Relaxed point defects in Ga3STe2 (Cmcm)

Each is one defect in a periodic cell, named by the atoms that it adds and removes. Nearby atoms may have rearranged, and its site needn't be the most stable one. Unless it was free, the lattice is the bulk crystal's, which may come from another functional.

One interstitial Ga atom (Ga37S12Te24, charge -1), relaxed in r2SCAN+rVV10:
73
Lattice="5.8569 10.1367 0 5.8569 -10.1367 0 0 0 -16.7169" pbc="T T T"
Te 3.917 -5.655 -14.962
Te 7.805 -5.638 -14.948
Te 1.969 -2.267 -14.935
Te 9.775 -2.256 -14.945
Te 3.94 1.112 -14.915
Te 7.812 1.104 -14.932
S 5.875 -9.018 -14.784
S 5.867 4.485 -14.752
S 5.888 -2.27 -14.743
Ga 9.937 2.146 -13.702
Ga 1.811 2.169 -13.697
Ga 5.877 2.404 -13.653
Ga 7.683 5.536 -13.667
Ga 4.045 5.56 -13.664
Ga 5.865 9.169 -13.696
Ga 5.867 -4.319 -13.636
Ga 7.663 -1.267 -13.593
Ga 4.094 -1.246 -13.65
Ga 1.798 2.182 -11.263
Ga 9.916 2.168 -11.267
Ga 5.842 9.199 -11.268
Ga 5.923 -4.28 -11.204
Ga 7.656 -1.345 -11.152
Ga 4.088 -1.228 -11.204
Ga 5.881 2.421 -11.238
Ga 4.084 5.546 -11.214
Ga 7.681 5.547 -11.231
S 5.86 -8.998 -10.179
S 5.892 4.489 -10.149
Te 3.953 -5.63 -10.015
Te 7.837 -5.649 -9.965
S 5.81 -2.257 -9.998
Te 1.927 -2.231 -10.003
Te 3.918 1.146 -10.017
Te 7.818 1.091 -10.03
Te 9.851 -2.269 -9.916
Te 3.941 -1.124 -6.832
Te 1.9 2.259 -6.756
Te 7.76 -1.151 -6.719
Te 9.741 2.262 -6.695
Te 3.888 5.626 -6.694
Te 7.765 5.641 -6.701
S 5.799 9.028 -6.657
S 5.839 -4.515 -6.558
S 5.829 2.26 -6.58
Ga 1.787 -2.073 -5.563
Ga 5.849 -9.206 -5.499
Ga 7.623 -5.563 -5.461
Ga 4.033 -5.532 -5.467
Ga 5.804 -2.433 -5.473
Ga 9.908 -2.149 -5.49
Ga 4.014 1.194 -5.518
Ga 7.611 1.208 -5.488
Ga 5.832 4.315 -5.478
Ga 5.879 -9.204 -3.074
Ga 1.819 -2.092 -3.125
Ga 9.909 -2.122 -3.051
Ga 4.052 1.209 -3.069
Ga 7.626 1.21 -3.051
Ga 5.811 4.353 -3.063
Ga 7.62 -5.552 -3.022
Ga 4.038 -5.523 -3.032
Ga 5.826 -2.418 -3.042
S 5.87 9.019 -1.967
S 5.831 -4.497 -1.938
S 5.862 2.299 -1.929
Te 3.894 -1.098 -1.785
Te 7.774 -1.123 -1.781
Te 1.929 2.248 -1.771
Te 9.764 2.255 -1.813
Te 3.885 5.661 -1.796
Te 7.753 5.666 -1.825
Ga 7.638 3.378 -0.011

One interstitial Ga atom (Ga37S12Te24, charge -3), loosely relaxed in r2SCAN+rVV10:
73
Lattice="5.8569 10.1367 0 5.8569 -10.1367 0 0 0 -16.7169" pbc="T T T"
Ga 4.568 -3.572 -16.615
Te 3.551 -6.015 -15.349
Te 3.903 1.264 -14.963
Te 7.521 -5.515 -14.909
Te 2.062 -2.22 -14.925
Te 9.764 -2.202 -14.906
Te 7.802 1.131 -14.924
S 5.889 -9.03 -14.809
S 5.965 -2.005 -14.775
S 5.718 4.595 -14.737
Ga 7.754 5.481 -13.817
Ga 4.148 -1.073 -13.685
Ga 9.939 2.125 -13.717
Ga 1.761 2.278 -13.726
Ga 5.868 2.51 -13.721
Ga 3.845 5.568 -13.679
Ga 5.909 9.172 -13.717
Ga 5.28 -4.135 -13.649
Ga 7.689 -1.115 -13.567
Ga 7.898 5.532 -11.374
Ga 6.283 -4.097 -11.343
Ga 1.862 2.232 -11.288
Ga 10.029 2.274 -11.284
Ga 5.94 2.481 -11.302
Ga 5.956 9.209 -11.305
Ga 4.208 -1.161 -11.245
Ga 4.079 5.552 -11.243
Ga 7.729 -1.153 -11.149
S 6.01 4.581 -10.29
S 5.932 -8.995 -10.217
Te 4.146 -5.535 -10.062
Te 2.056 -2.25 -10.101
Te 9.898 -2.2 -10.003
S 5.933 -2.076 -9.993
Te 3.984 1.203 -10.041
Te 7.909 1.25 -10.019
Te 7.967 -5.697 -9.85
Te 3.737 5.724 -6.889
Te 3.83 -1.233 -6.654
Te 7.767 -1.186 -6.652
S 5.835 2.056 -6.696
Te 1.91 2.185 -6.671
Te 9.726 2.213 -6.615
Te 7.53 5.504 -6.63
S 5.84 8.971 -6.489
S 5.71 -4.588 -6.448
Ga 7.65 -5.546 -5.496
Ga 4.071 1.163 -5.474
Ga 5.834 -9.234 -5.411
Ga 3.817 -5.559 -5.393
Ga 5.81 -2.49 -5.449
Ga 1.726 -2.308 -5.397
Ga 9.888 -2.232 -5.426
Ga 7.559 1.175 -5.428
Ga 5.342 4.048 -5.357
Ga 7.92 -5.601 -3.069
Ga 6.36 4.069 -3.074
Ga 5.884 -9.231 -3.007
Ga 3.965 -5.569 -2.962
Ga 5.892 -2.473 -3.038
Ga 9.978 -2.296 -2.988
Ga 1.816 -2.218 -2.955
Ga 7.619 1.104 -2.983
Ga 4.137 1.259 -3.041
S 5.969 -4.6 -2.043
S 5.868 8.984 -1.895
Te 3.948 -1.121 -1.808
S 5.878 2.062 -1.776
Te 1.979 2.211 -1.773
Te 9.764 2.165 -1.792
Te 4.171 5.5 -1.787
Te 7.845 -1.273 -1.738
Te 7.973 5.758 -1.466

One interstitial Te atom (Ga36S12Te25, charge +2), relaxed in r2SCAN+rVV10:
73
Lattice="5.8569 10.1367 0 5.8569 -10.1367 0 0 0 -16.7169" pbc="T T T"
Te 3.881 -5.277 -15.369
Te 7.638 1.15 -15.239
Te 7.77 -5.592 -14.991
Te 1.875 -2.106 -14.991
Te 3.901 1.18 -15.024
S 5.913 -8.947 -14.921
Te 9.778 -2.135 -14.948
S 5.788 4.575 -14.908
S 5.892 -2.168 -14.794
Ga 9.806 2.389 -14.604
Ga 7.614 5.622 -13.912
Ga 5.806 -4.288 -13.793
Ga 4.057 -1.154 -13.753
Ga 5.854 2.505 -13.81
Ga 4.023 5.62 -13.767
Ga 7.668 -1.087 -13.714
Ga 1.831 2.213 -13.704
Ga 5.825 9.323 -13.654
Te 4.549 -7.573 -12.07
Ga 7.512 5.607 -11.478
Ga 5.901 -4.269 -11.362
Ga 5.899 2.477 -11.368
Ga 4.082 -1.188 -11.321
Ga 7.667 -1.123 -11.265
Ga 4.005 5.593 -11.335
Ga 1.788 2.172 -11.242
Ga 5.919 9.233 -11.202
S 5.824 4.549 -10.284
Te 3.812 -5.62 -10.234
S 5.875 -2.239 -10.238
Te 2.004 -2.326 -10.075
Te 7.763 -5.6 -10.045
Te 9.774 -2.204 -10.043
Te 4.009 1.136 -10.018
S 6.341 -9.268 -9.677
Te 7.466 1.033 -9.694
Ga 10.018 1.664 -9.39
Te 3.968 -1.195 -6.738
Te 7.852 -1.231 -6.679
Te 2.02 2.204 -6.668
Te 7.832 5.534 -6.728
Te 3.966 5.568 -6.721
S 5.92 -4.566 -6.566
Te 9.859 2.148 -6.599
S 5.907 8.924 -6.557
S 5.876 2.175 -6.528
Ga 4.116 -5.522 -5.462
Ga 1.863 -2.236 -5.475
Ga 6.016 -9.32 -5.421
Ga 7.715 -5.584 -5.429
Ga 5.878 -2.501 -5.445
Ga 9.981 -2.25 -5.427
Ga 4.103 1.114 -5.421
Ga 7.62 1.094 -5.44
Ga 5.872 4.249 -5.441
Ga 5.922 -9.274 -2.999
Ga 4.092 -5.609 -3.022
Ga 7.7 -5.595 -2.999
Ga 5.874 -2.5 -3.019
Ga 1.843 -2.223 -3.032
Ga 9.97 -2.243 -3
Ga 4.092 1.125 -2.992
Ga 7.685 1.145 -3.002
Ga 5.861 4.256 -3.022
S 5.882 -4.577 -1.934
S 5.891 2.184 -1.93
S 5.91 8.934 -1.917
Te 7.834 -1.21 -1.779
Te 1.982 2.188 -1.756
Te 9.821 2.182 -1.79
Te 7.815 5.558 -1.811
Te 3.948 -1.211 -1.735
Te 3.955 5.566 -1.724

One interstitial Te atom (Ga36S12Te25, charge +4), relaxed in r2SCAN+rVV10:
73
Lattice="5.8569 10.1367 0 5.8569 -10.1367 0 0 0 -16.7169" pbc="T T T"
Te 7.785 -5.639 -15.032
Te 1.947 -2.269 -15.016
Te 9.803 -2.229 -15.038
Te 3.949 1.159 -15.007
Te 3.873 -5.633 -14.903
S 5.864 -9.006 -14.844
S 5.843 -2.246 -14.846
Te 7.792 1.114 -14.756
S 5.905 4.486 -14.631
Ga 3.984 5.6 -13.752
Ga 5.961 -4.265 -13.73
Ga 7.678 -1.383 -13.723
Ga 4.038 -1.19 -13.733
Ga 1.812 2.157 -13.745
Ga 5.886 9.198 -13.737
Ga 10.012 2.143 -13.641
Ga 7.676 5.657 -13.564
Ga 5.754 2.385 -13.533
Ga 5.803 -4.321 -11.285
Ga 4.02 -1.169 -11.289
Ga 7.655 -1.19 -11.282
Ga 1.818 2.143 -11.301
Ga 4.08 5.553 -11.277
Ga 5.894 9.21 -11.305
Ga 9.949 2.178 -11.218
Ga 5.825 2.441 -11.131
Ga 7.667 5.573 -11.148
S 5.838 -2.233 -10.263
S 5.889 -9.01 -10.183
Te 7.786 -5.624 -10.112
Te 9.79 -2.227 -10.098
S 5.832 4.543 -10.139
Te 3.941 -5.614 -9.978
Te 1.94 -2.212 -9.982
Te 3.886 1.134 -9.956
Te 7.812 1.121 -10.023
Te 3.87 5.643 -6.769
Te 7.779 -1.181 -6.741
Te 9.779 2.234 -6.748
Te 7.79 5.622 -6.703
S 5.882 -4.506 -6.553
Te 3.91 -1.145 -6.61
Te 1.915 2.233 -6.607
S 5.82 2.21 -6.581
S 5.831 8.991 -6.434
Ga 7.65 1.174 -5.567
Ga 5.798 4.313 -5.595
Ga 4.083 -5.559 -5.529
Ga 5.788 -9.185 -5.426
Ga 7.661 -5.524 -5.427
Ga 5.878 -2.458 -5.418
Ga 1.788 -2.207 -5.429
Ga 9.858 -2.205 -5.426
Ga 4.066 1.207 -5.432
Ga 5.726 4.363 -3.194
Ga 4.168 -5.534 -3.108
Ga 7.67 1.099 -3.147
Ga 5.942 -9.233 -2.979
Ga 7.662 -5.541 -2.978
Ga 5.874 -2.444 -2.987
Ga 9.882 -2.182 -2.986
Ga 1.817 -1.992 -2.981
Ga 3.982 1.167 -2.958
S 5.91 2.275 -2.07
Te 7.791 5.624 -2.011
S 5.856 -4.517 -1.88
S 5.834 9.008 -1.878
Te 9.725 2.269 -1.836
Te 3.943 -1.137 -1.679
Te 7.789 -1.124 -1.699
Te 1.923 2.252 -1.681
Te 3.941 5.613 -1.714
Te 7.559 3.416 0.001

One interstitial Te atom (Ga36S12Te25, charge -2), loosely relaxed in r2SCAN+rVV10:
73
Lattice="5.8569 10.1367 0 5.8569 -10.1367 0 0 0 -16.7169" pbc="T T T"
Te 7.731 -5.266 -15.519
Te 3.896 1.181 -15.241
Te 9.658 -2.269 -15.083
S 5.782 -9.16 -15.045
Te 1.856 -2.29 -15.011
Te 7.794 1.214 -14.969
Te 3.938 -5.605 -14.929
S 5.783 -2.148 -14.946
S 5.737 4.52 -14.813
Ga 5.975 -4.224 -13.86
Ga 4.006 -1.086 -13.881
Ga 7.582 -1.155 -13.831
Ga 10.095 2.127 -13.785
Ga 5.714 2.399 -13.81
Ga 3.799 5.501 -13.833
Ga 7.589 5.512 -13.79
Ga 5.653 9.155 -13.848
Ga 1.857 0.788 -13.357
Te 7.367 -6.896 -12.724
Ga 5.953 -4.234 -11.377
Ga 3.952 -1.054 -11.434
Ga 7.594 -1.141 -11.382
Ga 5.714 2.472 -11.374
Ga 7.576 5.563 -11.378
Ga 5.878 9.34 -11.424
Ga 9.985 2.185 -11.346
Ga 3.842 5.587 -11.346
Ga 1.678 2.38 -10.39
S 5.76 -2.11 -10.311
S 5.736 4.565 -10.319
Te 3.924 -5.55 -10.197
Te 1.887 -2.212 -10.175
Te 9.742 -2.148 -10.163
Te 7.734 1.219 -10.162
S 5.65 -9.081 -9.947
Te 3.962 1.149 -9.869
Te 7.745 -5.188 -9.574
Te 7.809 -1.16 -6.685
Te 9.783 2.247 -6.657
Te 7.814 5.608 -6.678
Te 3.928 -1.153 -6.643
Te 1.95 2.229 -6.592
Te 3.985 5.618 -6.609
S 5.883 2.227 -6.467
S 5.879 8.993 -6.469
S 5.863 -4.523 -6.43
Ga 5.844 -9.207 -5.377
Ga 4.047 -5.561 -5.38
Ga 7.694 -5.537 -5.377
Ga 5.879 -2.43 -5.377
Ga 1.816 -2.196 -5.385
Ga 9.92 -2.165 -5.389
Ga 4.088 1.183 -5.381
Ga 7.684 1.176 -5.395
Ga 5.915 4.3 -5.371
Ga 5.857 -9.206 -2.956
Ga 4.048 -5.567 -2.952
Ga 5.87 -2.429 -2.956
Ga 9.913 -2.167 -2.951
Ga 7.682 1.182 -2.951
Ga 5.904 4.302 -2.96
Ga 7.686 -5.556 -2.945
Ga 1.816 -2.199 -2.947
Ga 4.066 1.194 -2.947
S 5.859 -4.521 -1.904
S 5.88 2.224 -1.876
S 5.874 8.988 -1.874
Te 7.801 -1.151 -1.668
Te 3.922 -1.146 -1.695
Te 1.941 2.224 -1.712
Te 9.787 2.237 -1.682
Te 3.974 5.617 -1.727
Te 7.813 5.601 -1.663

One interstitial Te atom (Ga36S12Te25, charge -4), loosely relaxed in r2SCAN+rVV10:
73
Lattice="5.8569 10.1367 0 5.8569 -10.1367 0 0 0 -16.7169" pbc="T T T"
Te 5.282 -6.723 -16.472
Te 3.815 -4.534 -15.466
Te 4.087 1.247 -14.882
Te 7.877 -5.584 -14.822
Te 9.851 -2.128 -14.793
Te 8.104 1.413 -14.806
Te 1.874 -2.041 -14.702
S 6.056 -1.983 -14.663
S 5.896 4.62 -14.698
S 6.058 -9.118 -14.629
Ga 5.825 -4.194 -13.775
Ga 4.591 -7.34 -13.737
Ga 4.154 -1.094 -13.653
Ga 7.732 5.647 -13.677
Ga 7.82 -0.916 -13.556
Ga 1.914 2.14 -13.591
Ga 6.044 2.529 -13.641
Ga 4.08 5.645 -13.572
Ga 5.818 9.307 -13.35
Ga 10.057 1.809 -11.358
Ga 5.829 -4.378 -11.34
Ga 7.812 5.439 -11.252
Ga 4.142 -1.192 -11.23
Ga 1.836 2.1 -11.157
Ga 5.986 2.423 -11.217
Ga 4.173 5.582 -11.164
Ga 7.73 -1.165 -11.134
Ga 5.92 9.187 -10.983
S 5.904 -2.302 -10.176
Te 7.83 -5.619 -10.058
S 5.969 4.505 -10.123
Te 4.014 -5.752 -10.022
Te 2.062 -2.351 -10.015
Te 4.019 1.148 -9.982
S 6.06 -9.07 -9.863
Te 9.814 -2.262 -9.831
Te 7.776 1.095 -9.811
Te 3.817 -1.409 -6.913
Te 7.703 -1.283 -6.822
S 5.839 2.274 -6.833
Te 2.025 2.049 -6.689
Te 9.811 2.137 -6.679
Te 7.688 5.514 -6.737
Te 3.807 5.518 -6.628
S 5.858 -4.692 -6.531
S 5.783 8.913 -6.529
Ga 7.507 1.118 -5.706
Ga 5.751 -2.545 -5.564
Ga 3.98 -5.629 -5.521
Ga 1.756 -2.28 -5.503
Ga 9.802 -2.232 -5.481
Ga 4.357 0.889 -5.478
Ga 5.789 4.164 -5.504
Ga 5.923 -9.276 -5.423
Ga 7.604 -5.81 -5.385
Ga 7.236 0.993 -3.322
Ga 5.659 -2.418 -3.164
Ga 3.868 -5.624 -3.11
Ga 1.691 -2.226 -3.068
Ga 9.751 -2.236 -3.059
Ga 3.689 1.341 -3.122
Ga 5.698 4.155 -3.083
Ga 5.75 -9.24 -3.002
Ga 7.466 -5.726 -2.947
Te 9.375 2.066 -2.162
S 5.659 -4.502 -2.085
S 5.715 2.129 -1.973
S 5.715 8.908 -1.986
Te 7.608 5.537 -1.855
Te 7.61 -1.219 -1.846
Te 3.755 -1.146 -1.831
Te 3.777 5.535 -1.825
Te 1.607 2.197 -1.436

One interstitial Te atom (Ga36S12Te25, charge +1, atomic moments summing to 0.6 μB), loosely relaxed in r2SCAN+rVV10:
73
Lattice="5.8569 10.1367 0 5.8569 -10.1367 0 0 0 -16.7169" pbc="T T T"
Te 3.942 -5.368 -15.476
Te 7.648 1.058 -15.28
S 6.091 -9.146 -15.231
Te 9.814 -2.221 -14.997
Te 3.946 1.178 -14.973
Te 7.792 -5.616 -14.927
Te 1.973 -2.258 -14.922
Ga 9.963 2.157 -14.906
S 5.905 -2.204 -14.818
S 5.915 4.522 -14.799
Ga 5.757 -4.321 -13.77
Ga 4.107 -1.173 -13.753
Ga 7.707 -1.157 -13.764
Ga 1.718 2.145 -13.781
Ga 5.945 2.435 -13.761
Ga 7.827 5.464 -13.784
Ga 5.873 9.269 -13.768
Ga 4.101 5.567 -13.746
Te 4.629 -7.263 -12.516
Ga 5.759 -4.33 -11.308
Ga 4.108 -1.183 -11.316
Ga 7.712 -1.16 -11.312
Ga 1.738 2.127 -11.29
Ga 5.958 2.43 -11.317
Ga 7.831 5.454 -11.302
Ga 4.106 5.562 -11.326
Ga 5.885 9.26 -11.306
S 5.911 -2.213 -10.259
S 5.92 4.516 -10.279
Te 7.792 -5.627 -10.153
Te 1.972 -2.277 -10.155
Te 9.82 -2.227 -10.078
Te 3.962 1.171 -10.098
Ga 9.995 2.102 -10.144
S 6.134 -9.175 -9.824
Te 7.653 1.05 -9.794
Te 3.937 -5.403 -9.608
Te 3.919 -1.176 -6.697
Te 3.91 5.582 -6.693
Te 7.801 -1.212 -6.629
Te 1.956 2.205 -6.646
Te 9.781 2.198 -6.574
Te 7.755 5.578 -6.597
S 5.857 -4.559 -6.466
S 5.85 2.188 -6.488
S 5.859 8.957 -6.501
Ga 5.898 -9.257 -5.395
Ga 4.045 -5.565 -5.384
Ga 7.673 -5.586 -5.401
Ga 5.83 -2.475 -5.397
Ga 1.809 -2.185 -5.408
Ga 9.933 -2.234 -5.402
Ga 4.057 1.141 -5.401
Ga 7.63 1.138 -5.397
Ga 5.8 4.259 -5.401
Ga 5.893 -9.255 -2.973
Ga 4.044 -5.559 -2.958
Ga 7.676 -5.583 -2.968
Ga 5.837 -2.474 -2.971
Ga 1.808 -2.188 -2.97
Ga 9.933 -2.23 -2.967
Ga 4.056 1.143 -2.962
Ga 7.633 1.142 -2.964
Ga 5.805 4.262 -2.985
S 5.867 -4.553 -1.897
S 5.848 2.195 -1.882
S 5.862 8.957 -1.871
Te 9.781 2.198 -1.777
Te 7.737 5.583 -1.771
Te 3.916 -1.178 -1.676
Te 7.801 -1.208 -1.735
Te 1.95 2.207 -1.724
Te 3.916 5.586 -1.681

One interstitial Te atom (Ga36S12Te25, charge -1, atomic moments summing to 0.6 μB), loosely relaxed in r2SCAN+rVV10:
73
Lattice="5.8569 10.1367 0 5.8569 -10.1367 0 0 0 -16.7169" pbc="T T T"
Te 7.752 -5.245 -15.494
Te 4.029 1.12 -15.33
S 5.63 -9.143 -15.189
Te 1.884 -2.273 -15.005
Te 9.732 -2.213 -14.987
Te 7.765 1.226 -14.966
Te 3.939 -5.587 -14.929
S 5.801 -2.152 -14.87
S 5.74 4.538 -14.793
Ga 1.788 1.042 -13.962
Ga 5.992 -4.258 -13.84
Ga 4.015 -1.104 -13.836
Ga 7.607 -1.137 -13.8
Ga 10.036 2.158 -13.787
Ga 5.716 2.438 -13.771
Ga 3.812 5.53 -13.816
Ga 7.597 5.525 -13.776
Ga 5.762 9.225 -13.781
Te 7.443 -6.973 -12.69
Ga 5.941 -4.266 -11.367
Ga 3.978 -1.075 -11.38
Ga 7.603 -1.125 -11.368
Ga 7.577 5.578 -11.365
Ga 9.98 2.186 -11.338
Ga 5.723 2.473 -11.338
Ga 3.848 5.57 -11.331
Ga 5.82 9.317 -11.338
Ga 1.719 2.284 -10.356
S 5.779 -2.138 -10.31
S 5.744 4.57 -10.302
Te 3.911 -5.557 -10.185
Te 1.891 -2.196 -10.143
Te 9.729 -2.161 -10.136
Te 7.75 1.221 -10.137
S 5.641 -9.071 -9.92
Te 4.007 1.124 -9.82
Te 7.732 -5.27 -9.598
Te 7.801 -1.163 -6.676
Te 7.805 5.603 -6.687
Te 3.919 -1.161 -6.625
Te 1.94 2.224 -6.585
Te 9.773 2.248 -6.646
Te 3.97 5.62 -6.598
S 5.875 2.224 -6.477
S 5.866 8.993 -6.482
S 5.862 -4.525 -6.446
Ga 5.832 -9.214 -5.376
Ga 4.043 -5.552 -5.388
Ga 7.68 -5.541 -5.373
Ga 5.877 -2.443 -5.377
Ga 1.793 -2.205 -5.393
Ga 9.917 -2.161 -5.385
Ga 4.083 1.183 -5.384
Ga 7.67 1.175 -5.395
Ga 5.908 4.295 -5.381
Ga 5.845 -9.212 -2.955
Ga 4.043 -5.558 -2.958
Ga 5.882 -2.445 -2.957
Ga 1.79 -2.215 -2.955
Ga 4.063 1.19 -2.953
Ga 7.668 1.171 -2.954
Ga 5.901 4.297 -2.969
Ga 7.678 -5.551 -2.943
Ga 9.913 -2.166 -2.949
S 5.853 -4.527 -1.891
S 5.873 2.222 -1.878
S 5.868 8.987 -1.865
Te 3.913 -1.168 -1.729
Te 7.802 -1.158 -1.662
Te 1.936 2.222 -1.725
Te 9.768 2.241 -1.703
Te 3.975 5.615 -1.736
Te 7.804 5.593 -1.665

One interstitial S atom (Ga36S13Te24, charge +2), loosely relaxed in r2SCAN+rVV10:
73
Lattice="5.8569 10.1367 0 5.8569 -10.1367 0 0 0 -16.7169" pbc="T T T"
S 5.673 4.583 -15.357
Te 4.132 -5.683 -15.224
Te 7.978 1.075 -15.107
Te 7.826 -5.621 -15.02
Te 9.808 -2.256 -15.007
S 5.94 -9.049 -14.878
Te 1.983 -2.264 -14.949
S 5.921 -2.25 -14.882
Te 3.958 1.128 -14.909
Ga 7.661 5.326 -14.431
Ga 6.032 2.571 -14.313
Ga 5.885 -4.306 -13.758
Ga 7.693 -1.219 -13.756
Ga 1.794 2.199 -13.751
Ga 10.029 2.19 -13.773
Ga 4.126 5.516 -13.785
Ga 4.161 -1.269 -13.74
Ga 5.861 9.183 -13.74
S 7.343 3.838 -12.535
Ga 5.884 -4.302 -11.318
Ga 4.16 -1.262 -11.324
Ga 7.69 -1.215 -11.32
Ga 1.793 2.194 -11.327
Ga 10.022 2.197 -11.309
Ga 4.127 5.521 -11.288
Ga 5.861 9.187 -11.332
Ga 6.03 2.57 -10.757
Ga 7.656 5.33 -10.632
S 5.937 -9.046 -10.199
S 5.921 -2.248 -10.19
Te 3.958 1.134 -10.155
Te 7.825 -5.626 -10.062
Te 1.984 -2.259 -10.119
Te 9.804 -2.248 -10.068
Te 7.978 1.077 -9.968
Te 4.13 -5.68 -9.854
S 5.667 4.582 -9.713
Te 1.905 2.233 -6.664
Te 3.883 -1.13 -6.649
Te 7.746 -1.145 -6.649
Te 9.742 2.238 -6.605
Te 3.869 5.642 -6.6
Te 7.762 5.621 -6.628
S 5.822 -4.513 -6.501
S 5.821 2.245 -6.514
S 5.824 9.001 -6.519
Ga 5.843 -9.217 -5.398
Ga 7.601 -5.561 -5.399
Ga 4.034 -5.542 -5.396
Ga 5.816 -2.448 -5.393
Ga 1.753 -2.157 -5.402
Ga 9.882 -2.138 -5.398
Ga 4.027 1.215 -5.404
Ga 7.597 1.201 -5.4
Ga 5.816 4.306 -5.397
Ga 5.843 -9.217 -2.969
Ga 7.602 -5.564 -2.963
Ga 4.036 -5.544 -2.965
Ga 5.816 -2.449 -2.965
Ga 1.752 -2.157 -2.959
Ga 9.882 -2.139 -2.97
Ga 4.025 1.216 -2.96
Ga 7.597 1.201 -2.963
Ga 5.812 4.305 -2.97
S 5.825 -4.515 -1.859
S 5.82 2.244 -1.851
Te 9.744 2.236 -1.758
Te 3.866 5.643 -1.764
S 5.822 9.002 -1.847
Te 3.882 -1.128 -1.713
Te 7.75 -1.146 -1.715
Te 1.903 2.23 -1.698
Te 7.76 5.618 -1.741

One interstitial S atom (Ga36S13Te24, charge -2), loosely relaxed in r2SCAN+rVV10:
73
Lattice="5.8569 10.1367 0 5.8569 -10.1367 0 0 0 -16.7169" pbc="T T T"
Te 7.919 1.112 -15.443
Te 9.773 -2.035 -15.098
Te 4.043 1.145 -15.124
S 5.679 4.657 -15.06
S 5.934 -8.978 -14.961
Te 7.783 -5.554 -15.048
Te 1.99 -2.309 -15.005
Te 3.858 -5.638 -14.94
S 5.893 -2.205 -14.871
Ga 4.066 -1.148 -13.852
Ga 7.651 -0.949 -13.881
Ga 9.852 2.02 -13.917
Ga 1.917 2.155 -13.906
Ga 4.052 5.8 -13.91
Ga 5.956 9.241 -13.86
Ga 5.838 -4.28 -13.804
Ga 7.46 5.291 -13.752
Ga 4.783 3.089 -13.272
S 6.943 2.556 -12.677
Ga 1.935 2.206 -11.47
Ga 4.121 5.32 -11.52
Ga 5.893 -4.293 -11.395
Ga 4.149 -1.166 -11.417
Ga 7.745 -1.107 -11.41
Ga 9.932 2.076 -11.434
Ga 5.909 9.23 -11.432
Ga 7.603 5.561 -11.341
Ga 6.193 2.48 -10.613
S 5.975 -8.982 -10.334
S 5.941 -2.21 -10.326
Te 3.932 -5.648 -10.212
Te 7.831 -5.611 -10.16
Te 9.847 -2.263 -10.231
Te 2.012 -2.187 -10.162
Te 3.984 1.139 -10.058
S 5.847 4.689 -9.997
Te 8.13 0.962 -9.72
Te 3.933 -1.154 -6.669
Te 1.956 2.226 -6.666
Te 3.928 5.614 -6.665
Te 7.817 5.609 -6.667
Te 7.804 -1.174 -6.641
Te 9.81 2.242 -6.628
S 5.87 -4.535 -6.5
S 5.878 2.229 -6.477
S 5.87 8.992 -6.481
Ga 5.888 -9.211 -5.373
Ga 7.671 -5.562 -5.402
Ga 4.071 -5.546 -5.387
Ga 5.852 -2.469 -5.391
Ga 1.816 -2.183 -5.399
Ga 9.929 -2.189 -5.39
Ga 4.067 1.186 -5.403
Ga 7.684 1.186 -5.394
Ga 5.872 4.319 -5.4
Ga 5.884 -9.206 -2.954
Ga 4.067 -5.56 -2.96
Ga 7.667 -5.563 -2.963
Ga 5.86 -2.462 -2.978
Ga 1.814 -2.185 -2.958
Ga 9.917 -2.185 -2.96
Ga 4.068 1.18 -2.966
Ga 7.676 1.192 -2.956
Ga 5.871 4.32 -2.976
S 5.867 -4.529 -1.874
S 5.865 2.239 -1.901
S 5.868 8.987 -1.875
Te 3.933 -1.159 -1.696
Te 7.795 -1.164 -1.711
Te 1.969 2.23 -1.698
Te 9.799 2.234 -1.705
Te 3.926 5.609 -1.709
Te 7.808 5.605 -1.698

One interstitial S atom (Ga36S13Te24, charge -1, atomic moments summing to 0.6 μB), loosely relaxed in r2SCAN+rVV10:
73
Lattice="5.8569 10.1367 0 5.8569 -10.1367 0 0 0 -16.7169" pbc="T T T"
Te 7.96 1.054 -15.436
Te 3.986 1.14 -15.15
Te 7.78 -5.581 -15.064
S 5.793 4.71 -15.119
Te 3.895 -5.618 -14.959
Te 1.994 -2.223 -15.035
Te 9.753 -2.155 -14.994
S 5.889 -8.982 -14.937
S 5.891 -2.2 -14.86
Ga 9.816 2.053 -13.881
Ga 1.854 2.154 -13.896
Ga 4.06 5.637 -13.85
Ga 5.856 -4.277 -13.794
Ga 4.097 -1.146 -13.804
Ga 7.648 -0.971 -13.846
Ga 7.554 5.512 -13.822
Ga 5.907 9.241 -13.835
Ga 5.061 3.016 -13.635
S 6.967 2.486 -12.626
Ga 1.897 2.199 -11.45
Ga 5.89 -4.29 -11.384
Ga 4.124 -1.178 -11.369
Ga 7.702 -1.095 -11.38
Ga 9.908 2.082 -11.403
Ga 4.124 5.476 -11.401
Ga 7.604 5.515 -11.38
Ga 5.938 9.224 -11.412
Ga 6.121 2.448 -10.583
S 5.96 -8.981 -10.322
S 5.92 -2.214 -10.295
Te 3.926 -5.643 -10.205
Te 9.838 -2.236 -10.203
Te 7.824 -5.621 -10.146
Te 1.999 -2.226 -10.145
Te 3.935 1.133 -10.035
S 5.859 4.68 -10.011
Te 8.103 0.963 -9.699
Te 3.929 -1.151 -6.666
Te 1.944 2.225 -6.657
Te 3.927 5.621 -6.657
Te 7.814 5.617 -6.666
Te 7.797 -1.183 -6.624
Te 9.814 2.257 -6.617
S 5.873 -4.535 -6.516
S 5.881 2.228 -6.486
S 5.869 8.992 -6.502
Ga 5.88 -9.219 -5.385
Ga 7.665 -5.56 -5.406
Ga 4.074 -5.532 -5.395
Ga 5.844 -2.478 -5.397
Ga 1.809 -2.177 -5.405
Ga 9.937 -2.182 -5.395
Ga 4.067 1.191 -5.412
Ga 7.685 1.187 -5.397
Ga 5.874 4.316 -5.409
Ga 5.87 -9.212 -2.964
Ga 7.664 -5.561 -2.967
Ga 4.075 -5.545 -2.968
Ga 5.859 -2.474 -2.985
Ga 1.807 -2.183 -2.965
Ga 9.925 -2.179 -2.964
Ga 4.073 1.198 -2.979
Ga 7.675 1.191 -2.958
Ga 5.866 4.314 -2.985
S 5.873 -4.53 -1.866
S 5.869 2.239 -1.896
S 5.869 8.989 -1.871
Te 7.788 -1.176 -1.733
Te 3.933 -1.143 -1.729
Te 1.956 2.223 -1.72
Te 9.798 2.255 -1.729
Te 3.927 5.617 -1.725
Te 7.801 5.604 -1.72
